Relaxed structures from a DFT study of interstitial H near the interface of amorphous SiO2 on amorphous InGaZnO4 (model 2)

They can include metastable forms and reference structures, such as a clean host or a free molecule. Learned potentials proposed many of the starting structures, and made any amorphous part.

A periodic cell (Ga20HIn20O150Si35Zn20, charge -1), relaxed in r2SCAN:
246
Lattice="11 0 0 0 11 0 0 0 26.7144" pbc="T T T"
In 10.991 9.063 0.047
In 8.415 5.832 0.104
O 3.508 9.082 0.121
O 6.989 1.493 0.174
Zn 9.019 1.194 0.252
Zn 10.733 3.541 0.615
O 7.231 4 0.553
O 6.703 6.949 0.72
O 6.811 9.527 0.886
Zn 5.912 0.214 1.012
O 9.749 10.574 0.985
Ga 2.542 10.539 1.108
Zn 2.668 7.589 1.233
O 9.723 7.832 1.259
O 3.978 6.273 1.662
O 4.23 0.074 1.783
O 9.545 2.442 1.789
Zn 2.351 2.552 1.759
O 1.44 9.194 1.808
O 1.032 4.086 2.004
O 9.099 5.362 2.088
O 1.626 0.854 2.168
Zn 10.724 6.612 2.338
In 8.498 9.276 2.258
Zn 10.569 0.755 2.465
In 7.913 3.488 2.598
In 5.741 6.692 2.578
O 3.573 3.359 2.924
O 1.514 6.861 2.92
In 2.866 5.27 3.165
O 6.626 2.041 3.349
O 7.497 7.687 3.419
Ga 4.591 10.305 3.46
O 8.952 10.874 3.531
O 6.783 5.118 3.645
Ga 1.658 8.622 3.637
O 3.569 8.793 3.665
O 6.399 10.252 3.727
In 0.072 3.636 3.789
Ga 8.516 6.03 3.841
Zn 4.845 2.441 4.003
O 0.166 1.668 4.244
Zn 1.926 0.86 4.301
Ga 7.384 0.734 4.449
O 9.17 4.127 4.409
O 4.482 6.305 4.378
O 10.102 6.808 4.371
O 3.887 0.668 4.487
O 0.928 10.046 4.614
O 1.587 4.664 5.02
Zn 6.956 8.74 5.083
Zn 10.076 0.105 5.168
Ga 5.759 5.215 5.351
Ga 3.773 7.763 5.421
O 4.6 3.695 5.546
O 1.856 7.829 5.498
O 8.671 1.433 5.657
O 5.079 9.071 5.915
In 0.295 6.379 6.043
O 8.414 9.602 6.037
Ga 2.803 3.643 6.088
O 6.757 6.829 6.083
O 6.224 1.017 6.215
O 2.347 1.842 6.23
O 7.056 4.313 6.434
In 4.356 0.106 6.499
In 9.083 3.342 6.459
Ga 1.113 9.527 6.462
O 0.012 0.028 6.926
O 9.581 5.406 7.045
O 4.146 6.672 6.951
O 2.735 9.902 7.224
Zn 7.92 0.49 7.304
Zn 6.203 2.749 7.273
Ga 7.796 5.905 7.331
Ga 0.891 1.563 7.401
O 10.907 8.37 7.446
O 10.947 3.143 7.468
Zn 5.657 7.834 7.45
Ga 9.081 8.897 7.569
O 2.93 4.107 7.847
O 1.3 6.182 7.907
O 8.085 2.352 8.152
Ga 3.12 5.953 8.266
O 8.252 7.497 8.433
O 4.443 0.659 8.552
Zn 0.222 4.682 8.699
O 8.386 10.208 8.724
Zn 3.356 2.498 8.843
O 5.492 3.073 9.023
O 7.181 5.367 9.047
O 5.44 8.82 9.001
O 1.689 1.379 9.052
Ga 0.704 7.733 9.183
In 3.538 9.753 9.151
O 2.615 7.775 9.516
O 4.224 5.777 9.768
O 10.586 6.38 9.801
Ga 8.593 2.675 9.884
Ga 5.7 4.664 9.92
Ga 8.729 6.109 9.885
Zn 9.848 10.579 9.976
O 9.995 1.499 10.098
O 0.349 9.346 10.208
In 7.024 8.921 10.3
In 5.281 1.344 10.42
Ga 0.711 2.057 10.446
O 1.151 3.892 10.492
O 9.24 4.316 10.452
O 3.714 2.677 10.792
O 3.43 10.656 11.007
O 7.329 2.078 11.146
Ga 3.719 7.111 11.079
O 8.057 7.173 11.257
O 6.049 10.612 11.331
O 8.672 9.821 11.43
Ga 2.738 3.957 11.589
Zn 10.699 4.947 11.662
O 5.981 4.763 11.751
O 5.378 7.84 11.776
In 1.532 10.213 11.786
O 0.912 1.239 12.068
O 2.939 5.75 12.151
O 2.761 8.339 12.247
In 7.613 0.401 12.498
In 9.563 8.267 12.521
O 10.764 6.614 12.593
Zn 6.909 3.355 12.692
In 4.408 9.655 12.65
In 6.795 6.398 12.816
H 0.362 4.132 12.932
Zn 1.464 7.166 13.129
O 2.806 3.442 13.36
O 0.317 9.167 13.357
O 6.297 1.762 13.61
In 0.754 2.493 13.767
O 7.965 4.625 13.754
O 2.378 10.593 13.812
O 8.171 7.623 14.003
O 8.674 10.703 14.018
O 9.692 2.612 14.084
In 3.526 5.158 14.179
O 5.454 10.418 14.185
O 5.31 6.338 14.396
Si 1.113 9.977 14.565
Si 5.521 0.906 14.78
Si 8.87 3.763 14.83
O 2.187 6.566 14.999
O 4.098 1.586 15.139
O 0.038 0.023 15.18
Si 9.45 10.688 15.395
O 1.596 2.629 15.597
Si 8.167 7.972 15.598
Si 5.315 7.298 15.743
O 4.033 8.276 15.669
O 7.792 3.037 15.83
O 1.469 8.97 15.78
O 9.809 4.672 15.853
O 6.593 8.236 15.928
O 9.202 9.16 15.949
Si 3.109 2.492 16.01
Si 2.522 7.793 16.029
O 3.914 4.023 16.114
O 6.366 0.889 16.175
O 8.972 0.712 16.539
O 8.511 6.75 16.579
Si 7.686 1.664 16.678
O 5.114 6.231 16.95
Si 9.366 5.525 17.164
Si 4.673 4.75 17.407
O 3.077 1.985 17.541
O 2.515 7.461 17.603
O 5.939 3.942 17.927
O 10.535 6.141 18.117
O 7.646 2.08 18.246
O 8.466 4.647 18.173
O 0.698 0.793 18.351
O 3.633 4.826 18.623
Si 1.979 1.784 18.691
Si 7.345 3.608 18.661
O 1.36 3.181 19.225
Si 2.543 7.898 19.158
O 9.85 9.783 19.236
O 2.969 9.436 19.414
Si 10.837 0.064 19.526
Si 10.825 6.532 19.672
O 1.089 7.531 19.741
O 2.889 1.079 19.84
O 3.608 7.033 19.996
Si 3.781 5.442 20.12
O 9.92 1.146 20.333
O 7.272 3.714 20.265
O 9.658 7.421 20.396
Si 2.559 10.624 20.449
O 0.109 5.144 20.488
Si 1.24 3.981 20.627
Si 9.278 8.989 20.577
O 0.961 10.534 20.583
O 5.235 5.255 20.734
O 2.639 4.718 20.998
O 7.687 9.062 20.951
Si 6.415 4.422 21.429
Si 9.396 0.593 21.773
O 0.982 2.857 21.767
O 9.821 9.979 21.808
O 7.773 0.554 21.875
O 3.213 10.559 21.899
Si 7.236 10.033 22.204
O 5.729 3.259 22.305
O 7.292 5.44 22.297
O 5.645 9.906 22.306
O 10.045 1.508 22.931
Si 4.376 10.616 22.996
Si 0.463 2.269 23.171
O 8.774 7.414 23.346
O 9.611 5.012 23.398
O 4.846 1.085 23.47
Si 8.239 5.883 23.528
Si 5.242 2.628 23.679
O 7.846 9.756 23.69
O 1.383 1.233 24.036
O 3.888 3.357 24.239
O 0.461 3.494 24.208
O 0.943 6.015 24.286
O 3.81 9.857 24.293
Si 8.864 8.679 24.359
Si 10.771 4.909 24.493
O 6.419 2.855 24.782
O 3.239 7.314 24.835
O 10.312 9.163 24.81
O 7.562 5.653 24.946
Si 2.044 6.379 25.416
O 5.581 8.389 25.435
Si 3.986 8.665 25.357
Si 1.19 1.282 25.663
Si 3.432 3.533 25.775
O 8.154 8.216 25.77
O 10.232 4.925 26.042
O 2.709 4.961 25.969
O 10.771 1.858 26.185
O 2.361 2.361 26.288
O 1.513 10.821 26.267
Si 6.357 2.951 26.407
Si 6.736 8.298 26.533
O 1.291 7.18 26.597
O 4.746 3.204 26.71

A periodic cell (Ga20HIn20O150Si35Zn20, charge -1), relaxed in r2SCAN:
246
Lattice="11 0 0 0 11 0 0 0 26.7144" pbc="T T T"
In 10.98 9.02 0.04
O 6.981 1.495 0.129
In 8.405 5.878 0.142
O 3.459 9.057 0.074
Zn 9.01 1.146 0.223
Zn 10.691 3.522 0.631
O 7.21 4.01 0.555
O 6.637 6.969 0.72
O 6.766 9.545 0.897
O 9.73 10.518 0.967
Zn 5.919 0.271 1.067
Ga 2.526 10.504 1.087
Zn 2.654 7.548 1.221
O 9.69 7.749 1.218
O 3.936 6.227 1.692
O 4.216 0.013 1.774
O 9.508 2.381 1.768
Zn 2.328 2.525 1.753
O 1.437 9.148 1.8
O 1 4.036 2.023
O 1.605 0.818 2.14
O 9.068 5.314 2.098
In 8.465 9.203 2.234
Zn 10.54 0.707 2.441
Zn 10.682 6.562 2.367
In 7.873 3.425 2.57
In 5.695 6.658 2.599
O 3.555 3.307 2.935
O 1.474 6.812 2.932
In 2.825 5.215 3.186
O 6.588 1.929 3.281
O 7.466 7.619 3.43
Ga 4.56 10.217 3.437
O 8.934 10.782 3.514
O 6.731 5.046 3.64
Ga 1.664 8.558 3.632
O 3.567 8.695 3.681
In 0.056 3.578 3.829
Ga 8.477 5.961 3.841
O 6.36 10.151 3.757
Zn 4.816 2.35 3.994
O 0.144 1.589 4.233
Zn 1.909 0.787 4.257
Ga 7.356 0.635 4.404
O 9.113 4.049 4.382
O 10.056 6.741 4.397
O 3.86 0.584 4.463
O 4.43 6.208 4.452
O 0.938 9.97 4.619
Zn 10.071 0.032 5.139
O 1.575 4.606 5.063
Zn 6.904 8.651 5.107
Ga 5.739 5.103 5.337
O 1.846 7.742 5.541
Ga 3.744 7.652 5.498
O 8.623 1.313 5.621
O 4.596 3.574 5.592
O 5.037 8.961 5.977
Ga 2.785 3.548 6.105
In 0.284 6.313 6.058
O 6.692 6.736 6.111
O 8.336 9.548 6.077
O 6.174 0.946 6.22
O 2.356 1.731 6.249
In 8.989 3.222 6.379
In 4.304 0.031 6.483
O 7.029 4.226 6.451
Ga 1.124 9.447 6.465
O 10.973 10.914 6.924
O 9.569 5.303 7.064
O 4.035 6.604 7.127
Zn 7.851 0.386 7.27
Zn 6.118 2.665 7.272
O 10.879 2.996 7.291
Ga 7.781 5.824 7.31
O 2.715 9.833 7.285
Ga 0.861 1.455 7.368
O 10.924 8.263 7.428
Zn 5.617 7.728 7.502
Ga 9.134 8.858 7.542
O 2.839 3.997 7.881
O 8.053 2.264 8.145
O 1.119 6.052 8.162
Ga 2.988 5.806 8.388
O 8.327 7.425 8.389
Zn 10.926 4.505 8.498
O 4.453 0.577 8.569
Zn 3.338 2.339 8.824
O 8.467 10.161 8.751
O 1.595 1.43 9.049
O 5.399 3.038 9.045
O 7.174 5.358 9.051
O 5.51 8.718 9.07
Ga 0.722 7.732 9.207
In 3.612 9.652 9.175
O 2.658 7.658 9.634
Ga 8.649 2.707 9.819
Ga 8.753 6.188 9.842
Ga 5.737 4.629 9.897
Zn 9.981 10.626 9.926
O 9.549 4.399 10.04
O 3.971 5.402 10.031
O 0.564 9.49 9.972
In 7.199 8.992 10.218
O 10.015 1.546 10.261
O 10.491 6.884 10.31
In 5.35 1.276 10.406
Ga 0.762 2.101 10.539
O 3.565 2.37 10.878
O 1.256 3.88 10.895
O 7.383 2.188 11.113
O 3.585 10.562 11.083
Ga 3.605 7.112 11.243
O 7.988 7.187 11.222
Ga 3.126 4.148 11.358
O 6.236 10.574 11.37
Zn 10.968 5.169 11.545
O 8.903 9.801 11.476
O 6.053 4.797 11.691
In 1.602 10.074 11.681
O 5.286 7.741 11.86
O 1.116 1.107 12.024
O 2.755 5.794 12.317
In 7.856 0.482 12.362
In 9.697 8.056 12.354
O 2.757 8.38 12.436
Zn 6.761 3.38 12.747
In 4.608 9.597 12.688
In 6.77 6.434 12.807
O 3.903 3.55 13.036
O 10.8 6.418 12.961
In 2.726 1.786 13.126
O 0.379 9.254 13.339
Zn 1.472 7.191 13.36
O 6.293 1.719 13.528
O 7.962 4.734 13.671
O 10.26 3.509 13.789
O 8.2 7.652 13.912
O 2.499 10.753 13.854
O 8.986 0.692 13.972
In 3.549 5.165 14.221
H 0.079 3.265 14.252
O 5.51 10.415 14.328
O 5.349 6.341 14.463
Si 1.193 10.062 14.536
Si 9.059 4.125 14.707
Si 5.666 0.935 14.806
O 2.003 2.967 14.807
O 0.213 0.116 15.241
O 4.19 1.605 15.174
O 2.254 6.537 15.161
Si 9.595 0.022 15.266
Si 8.22 8.161 15.454
O 9.078 9.504 15.473
O 8.183 3.058 15.567
O 1.585 9.003 15.696
Si 5.381 7.298 15.794
O 4.105 8.282 15.785
Si 3.138 2.631 15.877
O 9.793 5.009 15.879
O 6.662 8.236 15.909
Si 2.584 7.826 16.11
O 6.547 1.123 16.162
O 3.976 4.067 16.167
O 9.151 0.808 16.605
Si 7.934 1.849 16.597
O 8.86 7.246 16.611
O 5.215 6.253 17.036
Si 9.364 5.846 17.194
O 2.595 2.087 17.26
Si 4.697 4.793 17.469
O 2.48 7.565 17.692
O 5.895 3.886 17.985
O 8.212 5.079 18.035
O 7.933 2.408 18.117
O 0.511 0.839 18.346
O 10.543 6.165 18.258
Si 1.782 1.836 18.608
Si 7.385 3.828 18.623
O 3.604 4.87 18.635
O 1.253 3.23 19.231
Si 2.533 7.939 19.262
O 9.818 9.769 19.296
O 2.973 9.467 19.526
Si 10.743 0.095 19.567
O 2.847 1.117 19.601
Si 10.828 6.564 19.807
O 1.089 7.569 19.868
O 3.596 7.035 20.062
O 7.368 3.862 20.232
Si 3.761 5.441 20.154
O 9.81 1.16 20.367
Si 2.54 10.751 20.419
O 9.646 7.436 20.51
O 0.101 5.17 20.608
Si 9.247 9.001 20.65
O 0.943 10.661 20.587
Si 1.206 3.978 20.67
O 5.222 5.219 20.732
O 2.63 4.682 21.012
O 7.653 9.07 20.987
Si 6.436 4.433 21.428
Si 9.324 0.613 21.821
O 0.959 2.814 21.764
O 7.704 0.559 21.913
O 9.794 10.011 21.855
O 3.228 10.852 21.853
Si 7.168 10.035 22.231
O 5.788 3.205 22.254
O 7.238 5.462 22.346
O 5.575 9.901 22.28
O 9.984 1.539 22.959
Si 4.347 10.671 22.99
Si 0.425 2.26 23.184
O 9.568 5.018 23.418
O 8.732 7.43 23.364
O 4.925 1.072 23.548
Si 8.205 5.9 23.568
Si 5.29 2.636 23.664
O 7.783 9.762 23.709
O 1.346 1.214 24.024
O 3.915 3.356 24.191
O 0.44 3.501 24.194
O 3.721 9.838 24.212
O 0.911 6.01 24.269
Si 8.814 8.692 24.383
Si 10.739 4.907 24.505
O 6.459 2.92 24.756
O 3.221 7.301 24.785
O 10.268 9.17 24.813
O 7.541 5.683 24.989
Si 3.942 8.668 25.307
Si 2.034 6.363 25.382
O 5.545 8.436 25.405
Si 1.175 1.265 25.656
Si 3.432 3.514 25.729
O 8.102 8.245 25.789
O 2.71 4.945 25.916
O 10.21 4.915 26.052
O 10.758 1.845 26.174
O 2.361 2.343 26.244
O 1.494 10.801 26.25
Si 6.363 2.965 26.383
Si 6.673 8.321 26.538
O 1.289 7.157 26.573
O 4.743 3.187 26.666

A periodic cell (Ga20HIn20O150Si35Zn20, charge -1), relaxed in r2SCAN:
246
Lattice="11 0 0 0 11 0 0 0 26.7144" pbc="T T T"
O 7.019 1.48 0.145
In 8.421 5.864 0.127
In 0.015 9.018 0.055
O 3.499 9.044 0.14
Zn 9.029 1.127 0.227
O 7.236 4.001 0.523
Zn 10.706 3.508 0.609
O 6.715 7.001 0.746
O 6.825 9.588 0.935
O 9.767 10.514 0.989
Ga 2.564 10.513 1.107
Zn 2.661 7.556 1.248
O 9.72 7.741 1.226
Zn 6.053 0.36 1.353
Zn 2.337 2.527 1.734
O 3.953 6.225 1.671
O 4.244 0.022 1.808
O 9.527 2.387 1.777
O 1.437 9.164 1.806
O 1.007 4.044 2.005
O 9.069 5.302 2.101
O 1.617 0.826 2.152
In 8.505 9.178 2.256
Zn 10.553 0.7 2.446
Zn 10.689 6.524 2.361
In 7.867 3.413 2.552
In 5.711 6.646 2.579
O 3.58 3.319 2.889
O 1.473 6.811 2.925
O 6.561 1.85 3.173
In 2.83 5.213 3.165
O 7.47 7.606 3.451
Ga 4.52 10.21 3.468
O 8.908 10.781 3.525
O 6.721 5.021 3.618
Ga 1.599 8.56 3.636
O 3.503 8.705 3.697
In 0.025 3.581 3.785
Ga 8.471 5.943 3.847
O 6.327 10.148 3.752
Zn 4.8 2.338 3.966
O 0.124 1.603 4.233
Zn 1.88 0.793 4.266
Ga 7.33 0.625 4.414
O 9.098 4.041 4.396
O 4.419 6.223 4.411
O 10.053 6.716 4.41
O 3.825 0.599 4.473
O 0.877 9.984 4.612
O 1.549 4.595 5.038
Zn 10.044 0.066 5.148
Zn 6.876 8.647 5.109
Ga 5.711 5.109 5.312
Ga 3.699 7.678 5.45
O 1.775 7.756 5.542
O 8.593 1.34 5.615
O 4.57 3.575 5.551
O 4.999 8.989 5.956
Ga 2.761 3.549 6.079
In 0.256 6.268 6.075
O 6.645 6.728 6.1
O 8.294 9.557 6.095
O 6.144 0.953 6.177
O 2.314 1.746 6.269
In 9.004 3.232 6.415
O 7.009 4.221 6.417
In 4.269 0.056 6.487
Ga 1.063 9.458 6.456
O 10.939 10.946 6.935
O 3.981 6.638 7.033
O 9.525 5.293 7.143
Zn 6.095 2.672 7.243
Zn 7.809 0.378 7.262
Ga 7.709 5.799 7.317
O 2.652 9.88 7.26
Ga 0.842 1.465 7.415
O 10.855 3.01 7.434
Zn 5.56 7.736 7.478
O 10.864 8.318 7.485
Ga 9.036 8.84 7.583
O 2.829 4.031 7.843
O 7.995 2.25 8.119
O 1.098 6.049 8.131
Ga 2.972 5.842 8.31
O 8.2 7.404 8.379
O 4.402 0.623 8.558
Zn 10.907 4.533 8.669
Zn 3.297 2.429 8.833
O 8.33 10.132 8.775
O 5.386 3.049 9
O 5.395 8.718 9.049
O 1.599 1.372 9.109
O 7.087 5.307 9.068
Ga 0.666 7.722 9.168
In 3.543 9.714 9.151
O 2.523 7.814 9.587
Ga 8.524 2.688 9.806
O 4.048 5.709 9.845
Ga 8.64 6.141 9.82
Ga 5.574 4.635 9.901
Zn 9.75 10.654 10.001
O 9.921 1.542 10.166
O 9.378 4.359 10.188
O 10.397 6.815 10.153
In 6.992 8.973 10.304
O 0.215 9.35 10.35
In 5.219 1.344 10.43
Ga 0.649 2.047 10.515
O 3.61 2.661 10.81
O 0.971 3.866 10.848
O 3.474 10.634 11.034
O 7.303 2.138 11.118
Ga 3.625 7.122 11.126
O 7.977 7.179 11.238
O 6.039 10.625 11.365
O 8.655 9.814 11.537
Ga 2.703 3.981 11.609
O 5.862 4.745 11.737
In 1.58 10.188 11.749
O 5.296 7.846 11.848
In 9.929 8.159 11.826
Zn 10.519 4.772 11.904
O 0.852 1.144 12.101
O 2.856 5.756 12.241
O 2.707 8.329 12.329
In 7.595 0.429 12.482
Zn 6.879 3.391 12.645
In 6.699 6.403 12.711
In 4.424 9.683 12.731
O 10.617 6.449 12.9
Zn 1.403 7.13 13.238
O 2.638 3.443 13.392
O 0.345 9.097 13.376
O 6.197 1.863 13.547
O 8.038 4.695 13.57
O 10.364 3.546 13.653
H 9.336 6.82 13.8
O 2.452 10.617 13.805
O 8.97 0.727 13.907
In 0.989 2.163 13.873
O 8.46 7.295 14.046
In 3.471 5.124 14.219
O 5.594 10.493 14.235
O 5.32 6.225 14.374
Si 1.188 9.933 14.514
Si 9.158 4.098 14.611
Si 5.61 1.007 14.797
O 0.187 0.114 15.056
O 2.186 6.561 15.092
Si 9.552 10.987 15.177
O 4.158 1.569 15.262
O 9.044 9.465 15.339
O 8.37 3.016 15.522
Si 8.291 8.075 15.488
O 4.107 8.241 15.628
O 1.657 2.574 15.729
Si 5.371 7.233 15.667
O 6.688 8.142 15.667
O 9.777 5.122 15.753
O 1.547 9.008 15.79
O 6.589 1.168 16.1
Si 3.18 2.485 16.137
Si 2.588 7.814 16.059
O 3.927 4.04 16.151
Si 7.993 1.832 16.547
O 9.167 0.727 16.556
O 8.869 7.299 16.758
O 5.23 6.235 16.94
Si 9.412 5.832 17.168
Si 4.712 4.78 17.421
O 2.621 7.535 17.638
O 3.183 2.027 17.675
O 5.943 3.892 17.9
O 8.279 5.028 17.984
O 7.976 2.385 18.066
O 10.62 6.107 18.207
O 0.772 0.829 18.391
Si 7.416 3.801 18.575
O 3.679 4.91 18.631
Si 2.035 1.823 18.782
Si 2.62 7.951 19.201
O 9.896 9.802 19.238
O 1.41 3.231 19.274
O 3.034 9.491 19.445
Si 10.882 0.083 19.542
Si 10.906 6.564 19.747
O 1.163 7.571 19.765
O 2.913 1.122 19.954
O 3.674 7.08 20.046
Si 3.845 5.487 20.146
O 7.39 3.84 20.183
O 9.956 1.17 20.329
O 9.725 7.455 20.43
Si 2.59 10.643 20.51
O 0.193 5.194 20.579
Si 9.319 9.02 20.59
O 0.993 10.533 20.6
Si 1.31 4.015 20.689
O 5.315 5.276 20.702
O 7.727 9.079 20.947
O 2.724 4.741 21.029
Si 6.504 4.454 21.399
O 7.788 0.572 21.843
Si 9.412 0.626 21.768
O 1.038 2.88 21.803
O 9.853 10.018 21.81
O 3.228 10.523 21.956
O 5.829 3.262 22.247
Si 7.263 10.049 22.203
O 7.346 5.47 22.293
O 5.674 9.892 22.309
O 10.049 1.553 22.919
Si 4.42 10.617 23.022
Si 0.477 2.282 23.193
O 4.907 1.104 23.404
O 9.638 5.047 23.412
O 8.778 7.454 23.36
Si 8.267 5.918 23.548
Si 5.309 2.642 23.63
O 7.888 9.806 23.683
O 1.387 1.223 24.028
O 3.946 3.36 24.187
O 0.464 3.499 24.232
O 0.973 6.011 24.275
O 3.86 9.902 24.341
Si 8.874 8.714 24.383
Si 10.79 4.923 24.515
O 6.478 2.86 24.739
O 3.261 7.339 24.808
O 10.335 9.168 24.819
O 7.582 5.688 24.957
Si 2.087 6.378 25.395
Si 4.006 8.677 25.378
O 5.598 8.411 25.461
Si 1.214 1.264 25.662
Si 3.472 3.519 25.728
O 8.15 8.288 25.79
O 2.768 4.959 25.918
O 10.242 4.933 26.056
O 10.787 1.825 26.183
O 2.384 2.362 26.248
O 1.55 10.807 26.259
Si 6.394 2.93 26.368
O 1.319 7.155 26.581
Si 6.74 8.367 26.576
O 4.78 3.174 26.657
